Orthorhombic Mg4SSe2Te from first principles

This crystal was built from Mg4SSe2Te (P-4m2; itself a constructed crystal) by rearranging the S and Te atoms into a pattern of space group C222.

Method
We optimised the atoms and lattice with plane-wave HSE06 in VASP, keeping the symmetry. For comparison we relaxed it with r2SCAN (VASP) and the machine-learned potential SevenNet-l3i5.

Computing times, on virtual CPUs of a shared Intel Xeon server
Method | k-points | One run
HSE06 (VASP) | 3×3×2 | 10 min on 16 CPUs
r2SCAN (VASP) | 4×4×2 | 4 min on 8 CPUs
SCAN (VASP) | 4×4×2 | 9.4 min on 2 CPUs
HLE17 (VASP) | 4×4×2 | 11 min on 2 CPUs
DD-r2SCANH (VASP) | 2×2×1 | 5.2 min on 2 CPUs
SevenNet-l3i5 | n/a | under 1 s on 1 CPU
One run is the wall time to compute the 24-atom cell from scratch, at fixed geometry with those k-points, plus any analysis of its bands, orbitals and charges, which differs between methods. One run of DD-r2SCANH (VASP) leaves out the run for its permittivity. Semilocal runs correct the energies, forces and stresses of HSE06 (VASP) for a coarse k-mesh, and a single run's time leaves them out.

Spin-orbit coupling is left out of the properties listed below, though the crystal holds Te. The formation energy's elemental references include the S8 molecule. The HSE06 k-mesh is coarse, which can put its gap about 0.05 eV off.

Properties
Property | Method and value
Band gap (eV) | HSE06 gives 3.19, r2SCAN gives 2.91
Formation energy (eV/atom) | HSE06 gives −1.335, r2SCAN gives −1.393, SevenNet-l3i5 gives −1.183
Volume per atom (Å³) | HSE06 gives 26.92, r2SCAN gives 26.88, SevenNet-l3i5 gives 27.53
Bulk modulus (GPa) | SevenNet-l3i5 gives 41

In HSE06 the gap is indirect; the conduction edge is mainly Se s and Mg s.

Stability
At 0 K, SevenNet-l3i5 finds no imaginary vibration in a supercell of 48 atoms.

Structure
{"space_group": "C222 (No. 21)", "abc_angstrom": [5.985, 18.053, 11.96], "angles": [90, 90, 90], "sites": [["Mg", "8l", 0.2764, 0.0911, 0.124], ["Mg", "4k", 0.25, 0.75, 0.1152], ["Mg", "8l", 0.2252, 0.0757, 0.6301], ["Mg", "4k", 0.25, 0.25, 0.3602], ["S", "2d", 0, 0, 0.5], ["Te", "4h", 0, 0.338, 0.5], ["Se", "4j", 0, 0.5, 0.2475], ["Se", "8l", 0.0025, 0.1664, 0.7583], ["Te", "2a", 0, 0, 0], ["S", "4g", 0, 0.3282, 0]]}